Relaxed structures: amorphous Si65Al35 oxynitride with 24% N

A learned potential made each cell by melting and quenching, and DFT then relaxed it at 0 K.

A cell of the glass, with its volume free (Al14N14O46Si23), relaxed in r2SCAN+rVV10:
97
Lattice="10.4544 0 0 0 10.4544 0 0 0 10.4544" pbc="T T T"
Al 7.653 8.353 0.054
O 5.596 4.73 0.201
O 3.578 7.436 0.447
O 2.429 5.213 0.511
Si 9.804 6.298 0.517
N 0.689 7.34 0.472
O 2.299 2.7 0.561
Al 5.238 6.587 0.625
O 9.009 9.274 0.838
Al 0.414 9.098 0.92
O 5.038 1.876 0.968
N 8.91 3.153 1.138
N 6.244 8.063 1.212
Al 3.614 9.062 1.239
Al 5.198 3.48 1.451
Si 2.36 3.949 1.572
O 2.015 9.068 2.041
O 9.474 5.886 2.11
Al 7.869 2.203 2.235
O 1.058 3.929 2.435
O 7.798 0.477 2.462
N 3.822 4.102 2.461
O 5.002 6.411 2.527
Si 8.772 9.677 2.45
Al 9.827 4.101 2.608
O 6.386 3.092 2.693
O 10.398 10.006 2.701
Si 5.697 7.951 2.799
O 4.446 9.113 2.837
O 8.58 8.305 3.23
Si 1.24 9.304 3.484
O 8.903 2.827 3.617
Si 4.132 5.364 3.578
Al 9.498 6.775 3.742
O 0.698 7.789 4.024
O 3.962 1.746 4.084
O 2.919 6.263 4.066
Al 4.07 10.4 4.122
Al 5.341 2.944 4.152
O 10.137 4.982 4.25
O 6.181 7.804 4.31
N 2.15 10.275 4.536
O 5.731 10.37 4.608
N 5.112 4.669 4.797
O 6.804 2.337 5.147
Si 8.549 2.364 5.121
O 8.41 6.55 5.094
N 8.494 0.656 5.245
Al 2.482 1.74 5.197
O 1.553 3.18 5.161
Al 1.746 6.825 5.19
Si 6.78 0.623 5.543
Si 7.263 7.545 5.501
Si 0.351 4.219 5.555
O 7.81 8.96 6.119
O 2.489 8.086 6.245
N 9.523 3.113 6.305
O 0.016 9.166 6.251
O 4.399 2.86 6.44
Si 4.79 4.471 6.447
N 1.002 5.587 6.354
Al 1.62 9.954 6.446
Si 9.1 9.952 6.379
O 3.388 0.665 6.489
O 0.717 1.097 6.734
O 6.394 6.997 6.769
O 3.609 5.458 6.891
N 6.142 0.652 7.139
Si 4.609 1.463 7.281
Si 9.93 1.833 7.501
Si 2.119 5.373 7.605
O 5.842 4.447 7.716
Si 2.959 8.015 7.809
N 8.832 0.486 7.853
O 4.525 8.299 8.005
Si 6.051 7.78 8.138
O 2.19 9.425 8.2
Si 7.211 0.101 8.422
O 1.96 4.02 8.368
O 2.158 1.407 8.717
N 2.3 6.724 8.673
O 4.598 1.895 8.829
N 7.104 8.884 8.808
O 10.132 2.644 9.017
O 7.814 4.145 9.242
Si 6.385 4.874 9.155
O 5.975 6.519 9.27
Si 2.326 0.056 9.49
Al 1.579 2.806 9.465
O 6.631 0.729 9.824
Si 5.014 0.994 10.126
Si 9.165 3.664 10.055
O 10.197 4.932 10.14
O 8.459 6.831 10.309
N 3.813 10.231 10.313
O 1.013 10.278 10.343
Si 2.146 6.663 10.38

A cell of the glass, with its volume free (Al13N15O47Si25), relaxed in r2SCAN+rVV10:
100
Lattice="10.6904 0 0 0 10.6904 0 0 0 10.6904" pbc="T T T"
N 3.463 4.156 0.139
Si 0.126 1.345 0.176
Al 7.09 4.599 0.181
Al 6.829 10.127 0.194
O 10.288 10.514 0.17
O 4.349 6.765 0.257
Si 1.629 7.975 0.595
O 1.84 6.364 0.768
O 7.066 2.971 0.89
Si 4.593 8.238 0.918
O 6.875 6.045 1.012
O 2.992 8.729 1.148
O 9.829 4.425 1.212
O 0.189 8.292 1.282
O 8.228 9.385 1.283
Si 9.886 9.556 1.42
O 6.456 0.375 1.71
O 0.268 1.83 1.692
Si 3.607 3.644 1.737
O 4.696 2.426 1.771
Si 6.26 1.994 1.865
O 2.209 3.28 2.412
N 5.579 8.271 2.366
Al 6.87 6.48 2.635
O 4.097 4.877 2.711
Si 9.54 4.759 2.789
Al 7.117 9.494 2.898
O 10.263 10.198 2.858
Si 0.892 2.581 3.002
O 10.1 6.245 3.188
N 7.873 4.861 3.254
O 6.89 2.207 3.4
O 7.917 7.737 3.428
O 10.442 3.621 3.531
O 5.583 6.454 3.998
Si 4.938 8.095 3.967
O 4.336 1.365 4.118
O 1.346 1.689 4.24
Si 7.193 3.695 4.214
Si 4.525 5.199 4.234
Si 9.247 7.141 4.249
O 3.319 7.971 4.228
N 8.048 10.42 4.265
O 5.489 9.65 4.365
Si 9.67 10.029 4.375
N 5.525 3.919 4.778
O 10.033 8.475 4.768
Al 7.434 1.23 5.005
Si 4.683 0.122 5.145
Si 4.832 2.463 5.265
N 3.386 5.651 5.434
N 7.991 2.907 5.469
O 10.431 0.195 5.556
O 8.931 6.323 5.587
Al 2.158 1.367 5.703
Si 3.372 7.316 5.773
O 3.344 2.78 5.92
O 4.988 7.834 5.92
N 3.249 10.558 5.981
N 5.776 1.175 6.101
Al 3.121 4.382 6.675
Si 8.115 3.576 6.999
Al 9.134 7.146 7.09
N 2.609 8.074 7.112
Si 10.635 0.246 7.162
O 7.151 4.902 7.198
O 9.656 3.764 7.338
O 1.555 4.239 7.339
Si 3.447 9.567 7.349
Al 6.082 8.117 7.382
O 7.796 8.183 7.363
N 1.247 1.442 7.458
O 0.306 9.489 7.687
O 5.101 9.656 7.724
O 9.28 0.757 7.833
O 4.502 4.315 7.752
N 0.055 6.872 7.887
Al 0.383 3.077 7.975
O 7.477 2.546 8.118
Si 5.869 5.194 8.15
Si 1.117 8.155 8.131
Al 5.648 0.747 8.18
O 5.584 6.733 8.282
Al 1.046 5.51 8.503
O 2.728 10.192 8.652
Si 2.521 1.09 8.824
N 4.098 1.73 8.804
Si 8.339 1.451 8.996
O 2.647 5.917 9.023
N 7.063 0.446 9.414
Al 4.375 3.425 9.423
O 0.401 4.199 9.521
O 5.908 4.366 9.576
O 1.463 8.301 9.708
O 8.455 4.738 9.773
N 9.592 2.227 10.003
O 1.579 1.456 10.106
Si 9.692 3.956 10.363
Si 3.106 5.797 10.574
O 5.443 9.145 10.585
